Relaxed structures: R-3m Bi(0001) on Pm-3n Nb3Sn(111)

3 cells of Bi(0001) on 1 of Nb3Sn(111), with [10-10] along [10-1]; the film is strained by −4.5% and −4.5% in the plane and +7.2% along its normal. The learned potential PET-MAD placed the film on the substrate, for up to three pairs of terminations. DFT then relaxed up to 6 Å on each side of the interface, with the rest of the substrate held and the rest of the film rigid, and the same atoms of each slab alone.

The interface (Bi18Nb24Sn8), relaxed in r2SCAN+rVV10:
50
Lattice="7.4828 0 0 -3.7414 6.4803 0 0 0 38.4" pbc="T T F"
Sn -0.005 4.327 7.459
Nb 1.738 0.081 8.362
Nb 6.551 1.468 8.365
Nb 2.94 4.937 8.363
Sn 3.743 2.16 8.941
Nb 0.867 2.643 9.707
Nb -1.893 4.412 9.711
Nb 1.026 5.912 9.705
Sn 0.002 0.001 10.651
Nb 2.824 0.535 11.225
Nb 5.608 2.176 11.226
Nb 2.795 3.769 11.229
Sn 0.001 4.32 12.028
Nb 5.612 0 12.803
Nb 0.935 1.62 12.803
Nb -2.806 4.86 12.803
Sn 3.741 2.16 13.567
Nb -0.949 2.674 14.32
Nb 1.899 4.319 14.315
Nb -0.949 5.964 14.318
Sn 3.74 6.479 15.067
Nb 4.721 0.494 15.835
Nb 1.811 2.141 15.834
Nb 4.692 3.843 15.833
Sn 0.001 4.32 16.526
Nb -0.893 1.654 17.384
Nb 2.76 4.877 17.387
Nb -1.868 6.427 17.383
Sn 3.742 2.16 17.941
Nb 1.018 2.809 18.794
Nb -1.817 4.197 18.795
Nb 0.802 5.96 18.792
Bi 2.079 0.436 20.396
Bi 6.096 1.564 20.392
Bi 3.08 4.491 20.398
Bi 0.005 4.327 21.316
Bi 3.78 2.18 22.525
Bi 0.03 0.006 22.777
Bi 5.005 0.038 24.889
Bi 1.308 2.152 24.896
Bi 4.993 4.295 24.891
Bi 2.523 0.002 26.663
Bi -1.218 2.162 26.663
Bi 2.523 4.322 26.663
Bi 3.765 2.159 29.378
Bi 0.023 4.319 29.378
Bi -3.718 6.479 29.378
Bi 1.272 2.159 31.083
Bi -2.469 4.319 31.083
Bi 1.272 6.479 31.083

The strained slab of R-3m Bi(0001) alone (Bi18), relaxed in r2SCAN+rVV10:
18
Lattice="7.4828 0 0 -3.7414 6.4803 0 0 0 24" pbc="T T F"
Bi 2.512 0.007 6.738
Bi -1.23 2.167 6.738
Bi 2.511 4.327 6.738
Bi 0.017 0.006 8.444
Bi 3.758 2.166 8.444
Bi 0.017 4.326 8.444
Bi 5.008 0.007 11.145
Bi 1.267 2.167 11.145
Bi -2.475 4.327 11.145
Bi 2.513 0.007 12.841
Bi -1.228 2.167 12.841
Bi 2.513 4.327 12.841
Bi 0.013 0.004 15.557
Bi 3.755 2.164 15.557
Bi 0.013 4.324 15.557
Bi 5.004 0.004 17.262
Bi 1.262 2.164 17.262
Bi -2.479 4.324 17.262

The interface (Bi18Nb24Sn8), relaxed in r2SCAN+rVV10:
50
Lattice="7.4828 0 0 -3.7414 6.4803 0 0 0 38.4" pbc="T T F"
Nb 1.672 0.11 7.358
Nb 6.557 1.392 7.36
Nb 3.004 4.981 7.356
Sn 3.745 2.16 7.723
Nb 0.853 2.636 8.629
Nb -1.888 4.424 8.631
Nb 1.04 5.904 8.627
Sn 0.003 0 9.671
Nb 2.852 0.542 10.109
Nb 5.59 2.196 10.107
Nb 2.786 3.743 10.11
Sn 0.001 4.32 10.951
Nb 5.574 0.001 11.754
Nb 0.953 1.655 11.756
Nb -2.787 4.829 11.756
Sn 3.741 2.16 12.473
Nb -0.962 2.681 13.249
Nb 1.903 4.307 13.247
Nb -0.94 5.971 13.247
Sn -3.739 6.478 13.988
Nb 4.684 0.485 14.742
Nb 1.841 2.151 14.773
Nb 4.675 3.828 14.765
Sn -0.004 4.341 15.476
Nb -0.931 1.717 16.183
Nb 2.765 4.868 16.317
Nb -1.867 6.446 16.317
Sn 3.804 2.11 16.951
Nb 1.016 2.8 17.767
Nb -1.882 4.28 17.759
Nb 0.835 5.836 17.845
Sn 7.262 0.291 18.413
Bi 3.01 3.965 19.534
Bi 2.509 0.412 19.557
Bi -0.735 3.181 20.197
Bi 5.64 0.275 21.059
Bi 1.006 0.052 22.345
Bi 1.423 3.108 22.342
Bi 3.302 0.095 24.913
Bi -0.444 2.279 24.891
Bi 3.312 4.444 24.916
Bi 5.796 0.099 26.63
Bi 2.054 2.259 26.63
Bi -1.687 4.419 26.63
Bi 0.802 0.096 29.345
Bi 4.543 2.256 29.345
Bi 0.802 4.416 29.345
Bi 3.297 0.097 31.051
Bi -0.445 2.257 31.051
Bi 3.297 4.417 31.051
